Relaxed point defects in MgCr2N3 (P-3m1)

Each is one defect in a periodic cell, named by the atoms that it adds and removes. Nearby atoms may have rearranged, and its site needn't be the most stable one. Unless it was free, the lattice is the bulk crystal's, which may come from another functional.

One N vacancy (Cr32Mg16N47), relaxed in r2SCAN:
95
Lattice="8.8708 5.0003 0.0219 1.4785 7.4692 -7.3 1.4785 7.5317 7.3656" pbc="T T T"
Mg 10.347 12.465 -7.262
N 4.434 9.125 -5.947
N 8.899 11.641 -5.885
Cr 1.478 5.69 -4.915
Cr 5.905 8.318 -4.851
Cr 2.991 8.391 -4.877
Cr 8.834 13.395 -4.856
Cr 4.446 10.833 -4.842
Cr 7.403 10.817 -4.831
N 2.928 5.031 -3.657
N 4.405 7.485 -3.635
N 7.393 7.487 -3.635
N 2.924 9.941 -3.612
N 5.914 9.985 -3.623
N 8.903 10.028 -3.633
N 4.434 12.482 -3.611
N 7.422 12.484 -3.61
N 8.9 14.939 -3.588
Cr 1.481 4.103 -2.422
Cr 2.994 6.574 -2.39
Cr 5.906 6.66 -2.415
Cr 7.382 9.136 -2.403
Cr 4.425 9.152 -2.415
Cr 8.836 11.578 -2.368
Cr 2.973 11.681 -2.402
Cr 5.922 11.652 -2.394
Cr 7.404 14.143 -2.386
Cr 10.349 14.279 -2.331
N 1.48 5.855 -1.357
N 2.928 8.328 -1.36
N 2.961 3.342 -1.336
N 4.437 5.841 -1.322
N 7.385 5.846 -1.318
N 5.907 8.348 -1.316
N 8.867 8.344 -1.311
N 4.435 10.845 -1.31
N 7.393 10.844 -1.298
N 2.954 13.344 -1.283
N 5.919 13.346 -1.292
N 8.9 13.329 -1.335
N 7.397 15.839 -1.279
N 10.35 15.849 -1.263
Mg 1.477 2.503 0.003
Mg 2.958 4.993 0.034
Mg 5.92 4.994 0.026
Mg 1.48 7.505 0.017
Mg 4.429 7.506 0.028
Mg 7.391 7.507 0.021
Mg 2.965 9.993 0.045
Mg 5.909 10.002 0.043
Mg 4.445 12.502 0.043
Mg 8.872 9.997 0.052
Mg 7.392 12.506 0.058
Mg 5.913 14.995 0.062
Mg 8.861 14.999 0.077
Mg 7.397 17.499 0.077
Mg 10.34 17.508 0.075
N 1.481 4.156 1.366
N 4.442 4.152 1.37
N 8.869 6.645 1.412
N 2.964 6.654 1.373
N 5.912 6.659 1.376
N 4.433 9.156 1.381
N 7.388 9.158 1.391
N 2.955 11.652 1.383
N 5.908 11.662 1.399
N 8.873 11.658 1.395
N 7.386 14.155 1.412
N 10.352 14.157 1.404
N 8.87 16.656 1.43
N 4.406 14.171 1.456
Cr 4.443 5.84 2.469
Cr 1.479 5.861 2.469
Cr 2.956 8.33 2.484
Cr 5.905 8.374 2.475
Cr 8.867 8.397 2.477
Cr 4.45 10.825 2.492
Cr 7.394 10.88 2.491
Cr 5.902 13.358 2.506
Cr 8.872 13.353 2.501
Cr 10.333 15.82 2.522
N 1.478 7.516 3.699
N 4.436 7.518 3.7
N 2.958 10.023 3.708
N 5.914 10.016 3.71
N 8.869 10.008 3.712
N 7.391 12.513 3.721
Cr 2.956 6.678 4.919
Cr 4.433 9.152 4.929
Cr 7.378 9.207 4.928
Cr 5.922 11.657 4.945
Cr 8.871 11.701 4.936
Cr 10.348 14.171 4.952
N 2.954 8.374 6.025
N 7.394 10.875 6.039
